Relaxed crystal structures

Ta6W5Ir (Immm), relaxed in r2SCAN:
{"group": "Immm", "cell": {"a": 4.555, "b": 6.431, "c": 13.642}, "sites": [["Ta", "4g", 0, 0.2482, 0], ["Ta", "8l", 0, 0.251, 0.3329], ["W", "2b", 0, 0.5, 0.5], ["W", "4i", 0, 0, 0.1664], ["W", "4j", 0.5, 0, 0.3343], ["Ir", "2c", 0.5, 0.5, 0]]}

Nb2W3 (I4/mmm), relaxed in r2SCAN:
{"group": "I4/mmm", "cell": {"a": 3.211, "c": 16.133}, "sites": [["Nb", "4e", 0, 0, 0.4002], ["W", "2a", 0, 0, 0], ["W", "4e", 0, 0, 0.2028]]}
